Relaxed surfaces of Cu2AlCoO4 (P-3m1)

Miller indices refer to the conventional cell with roughly a = 2.8 Å, c = 11.3 Å. A slab's termination, or an adsorbate's site, needn't be the most stable one. Unless it was free, the lattice is the bulk crystal's, which may come from another functional.

A (10-10) slab (5 Al, 5 Co, 10 Cu and 20 O atoms), relaxed in r2SCAN:
40
Lattice="2.8394 0 0 0 11.2687 0 0 0 25.6152" pbc="T T F"
O 0 10.311 7.082
O 0 6.64 7.156
Cu 0 8.452 7.151
Co 1.42 5.735 7.921
Al 1.42 11.059 7.911
O 0 0.941 8.622
O 0 4.648 8.676
Cu 0 2.812 8.761
Cu 1.42 8.408 9.515
O 1.42 6.571 9.561
O 1.42 10.283 9.584
Al 0 0.01 10.346
Co 0 5.603 10.348
O 1.42 0.966 11.153
Cu 1.42 2.826 11.162
O 1.42 4.65 11.177
O 0 6.597 11.981
Cu 0 8.435 11.979
O 0 10.307 11.995
Al 1.42 0 12.808
Co 1.42 5.634 12.808
O 0 0.962 13.621
Cu 0 2.834 13.636
O 0 4.671 13.634
O 1.42 6.618 14.438
Cu 1.42 8.443 14.454
O 1.42 10.302 14.462
Co 0 5.665 15.268
Al 0 11.259 15.269
O 1.42 0.985 16.031
Cu 1.42 2.86 16.1
O 1.42 4.697 16.054
O 0 6.62 16.94
Cu 0 8.457 16.855
O 0 10.327 16.993
Al 1.42 0.21 17.705
Co 1.42 5.534 17.694
O 0 0.958 18.533
Cu 0 2.817 18.464
O 0 4.628 18.459

A (01-11) slab (10 Al, 10 Co, 20 Cu and 40 O atoms), relaxed in r2SCAN:
80
Lattice="5.6788 0 0 -1.4197 11.5338 0 0 0 26.1522" pbc="T T F"
Co 0 5.193 7.385
O 0 10.387 7.698
O 2.84 10.416 7.682
O 1.462 4.663 8.129
O 4.216 4.665 8.128
Cu 0 8.559 8.051
Cu 2.839 8.632 8.209
Al 1.419 11.308 8.344
Al 4.26 11.307 8.344
O 0 6.747 8.391
O 2.839 6.873 8.539
Cu 1.415 2.906 8.56
Cu 4.263 2.91 8.565
O 1.42 1.047 8.774
O 4.259 1.056 8.788
Co 1.457 6.023 9.456
Co 4.221 6.023 9.456
O 1.419 10.927 10.143
O 4.26 10.926 10.143
O 0.001 5.24 10.471
O 2.839 5.261 10.488
Cu 1.421 9.09 10.504
Cu 4.258 9.089 10.504
Al 1.42 0.527 10.675
Al 4.259 0.53 10.674
Cu 0.002 3.466 10.88
Cu 2.838 3.469 10.865
O 1.409 7.304 10.869
O 4.27 7.303 10.868
O 2.838 1.642 11.248
O 0.001 1.639 11.251
Co 0.001 6.534 11.869
Co 2.839 6.549 11.88
O 0.001 11.472 12.489
O 2.839 11.473 12.488
O 1.422 5.781 12.893
O 4.256 5.775 12.887
Cu -0.002 9.64 12.871
Cu 2.842 9.643 12.874
Al 0.001 1.048 13.076
Al 2.839 1.049 13.076
Cu 1.422 3.991 13.281
Cu 4.257 3.987 13.278
O -0.003 7.85 13.26
O 2.842 7.855 13.265
O 1.419 2.159 13.663
O 4.26 2.158 13.664
Co 1.419 7.097 14.284
Co 4.26 7.082 14.273
O 0.001 0.455 14.904
O 2.838 0.458 14.901
O 0.011 6.327 15.284
O 2.829 6.328 15.284
Cu 1.418 10.165 15.272
Cu 4.261 10.162 15.287
Al 1.42 1.57 15.477
Al 4.259 1.567 15.479
Cu -0.001 4.541 15.648
Cu 2.84 4.542 15.648
O 1.419 8.391 15.681
O 4.26 8.37 15.664
O 0.001 2.704 16.009
O 2.838 2.704 16.009
Co -0.038 7.608 16.696
Co 2.877 7.608 16.696
O 4.259 1.041 17.364
O 1.419 1.05 17.379
O 4.259 6.757 17.613
Cu 0.004 10.725 17.592
Cu 2.835 10.72 17.587
Al 0.001 2.323 17.808
Al 2.838 2.324 17.808
O 1.42 6.884 17.762
Cu 4.259 4.999 17.943
O -0.042 8.968 18.023
O 2.882 8.966 18.024
Cu 1.419 5.072 18.102
O 1.419 3.244 18.454
O 4.259 3.215 18.471
Co 1.419 8.438 18.767

A (01-12) slab (10 Al, 10 Co, 20 Cu and 40 O atoms), relaxed in r2SCAN:
80
Lattice="5.6788 0 0 0 12.2951 0 0 0 25.4338" pbc="T T F"
O 2.65 4.448 7.294
O 5.489 4.448 7.293
O 1.473 11.092 7.837
O 4.312 11.092 7.837
Cu 2.092 2.814 7.869
Cu 4.932 2.814 7.869
Co 1.253 5.071 8.297
Co 4.092 5.071 8.297
Al 0.058 12.095 8.309
Al 2.897 12.095 8.308
O 1.516 1.14 8.495
O 4.356 1.14 8.495
Cu 4.26 9.45 8.683
Cu 1.421 9.45 8.683
O 2.704 5.637 9.368
O 5.543 5.637 9.368
O 1.367 7.809 9.37
O 4.207 7.809 9.37
Cu 2.779 3.991 10.234
Cu 5.618 3.991 10.234
O 0.056 12.083 10.153
O 2.896 12.083 10.153
Co 2.786 7.187 10.414
Co 5.625 7.187 10.414
Al 1.461 1.003 10.458
Al 4.3 1.003 10.458
O 0.026 2.202 10.824
O 2.865 2.202 10.824
Cu 0.027 10.358 10.88
Cu 2.866 10.358 10.88
O 1.378 6.58 11.577
O 4.217 6.58 11.577
O 2.833 8.683 11.595
O 5.673 8.683 11.595
Cu 1.393 4.908 12.334
Cu 4.232 4.908 12.334
O 1.434 0.755 12.357
O 4.273 0.755 12.357
Al 0 1.967 12.717
Al 2.839 1.967 12.717
Co 1.42 8.115 12.717
Co 4.259 8.115 12.717
O 1.406 3.179 13.076
O 4.245 3.179 13.076
Cu 1.447 11.321 13.099
Cu 4.286 11.321 13.099
O 0.006 7.547 13.839
O 2.845 7.547 13.839
O 1.462 9.649 13.857
O 4.301 9.649 13.857
O 2.814 1.732 14.61
O 5.653 1.732 14.61
Cu 2.813 5.871 14.553
Cu 5.652 5.871 14.553
Al 1.378 2.931 14.976
Al 4.218 2.931 14.976
Co 0.054 9.043 15.02
Co 2.893 9.042 15.02
Cu 0.061 12.238 15.199
Cu 2.9 12.238 15.2
O 2.783 4.147 15.281
O 5.622 4.147 15.28
O 1.472 8.42 16.064
O 4.312 8.42 16.064
O 0.136 10.593 16.065
O 2.975 10.592 16.066
Cu 1.419 6.779 16.751
Cu 4.258 6.779 16.751
O 1.323 2.795 16.939
O 4.163 2.794 16.939
Al 2.782 4.134 17.126
Al 5.621 4.135 17.125
Co 1.586 11.158 17.136
Co 4.426 11.158 17.136
Cu 0.746 1.121 17.565
Cu 3.586 1.12 17.565
O 1.367 5.138 17.596
O 4.206 5.138 17.596
O 0.189 11.782 18.14
O 3.029 11.781 18.14

A (11-20) slab (8 Al, 8 Co, 16 Cu and 32 O atoms), relaxed in r2SCAN:
64
Lattice="4.918 0 0 0 11.2687 0 0 0 24.0778" pbc="T T F"
O 1.453 0.947 7.026
O 3.465 10.322 7.026
O 1.548 4.623 7.111
O 3.369 6.646 7.111
Cu 1.501 2.811 7.182
Co 0 5.634 7.196
Cu 3.417 8.457 7.182
Al 0 0 7.292
Al 2.459 0 8.356
Co 2.459 5.634 8.445
O 4.046 0.999 8.52
Cu 4.096 2.857 8.526
O 4.07 4.678 8.502
O 0.848 6.591 8.502
Cu 0.822 8.412 8.526
O 0.872 10.27 8.52
O 1.625 0.955 9.886
Cu 1.626 2.826 9.896
O 1.638 4.662 9.911
Co 0 5.634 9.926
O 3.28 6.607 9.911
Cu 3.292 8.443 9.896
O 3.293 10.313 9.886
Al 0 0 9.963
Al 2.459 0 11.294
O 4.096 0.968 11.347
Cu 4.098 2.833 11.339
O 4.097 4.666 11.331
Co 2.459 5.634 11.32
O 0.821 6.603 11.331
Cu 0.82 8.435 11.339
O 0.822 10.301 11.347
O 1.637 0.968 12.731
Cu 1.639 2.833 12.739
O 1.638 4.666 12.747
O 3.28 6.603 12.747
Cu 3.279 8.435 12.739
O 3.281 10.301 12.731
Al 0 0 12.784
Co 0 5.634 12.758
Al 2.459 0 14.115
O 4.084 0.955 14.192
Cu 4.085 2.826 14.182
O 4.097 4.662 14.167
Co 2.459 5.634 14.152
O 0.821 6.607 14.167
Cu 0.833 8.443 14.182
O 0.834 10.313 14.192
O 1.587 0.999 15.558
Cu 1.637 2.857 15.552
O 1.611 4.678 15.576
Co 0 5.634 15.633
O 3.307 6.591 15.576
Cu 3.281 8.412 15.552
O 3.331 10.27 15.558
Al 0 0 15.722
Al 2.459 0 16.786
Cu 3.96 2.811 16.896
Co 2.459 5.634 16.882
Cu 0.958 8.457 16.896
O 4.007 4.623 16.967
O 0.911 6.646 16.967
O 3.912 0.947 17.051
O 1.006 10.322 17.051
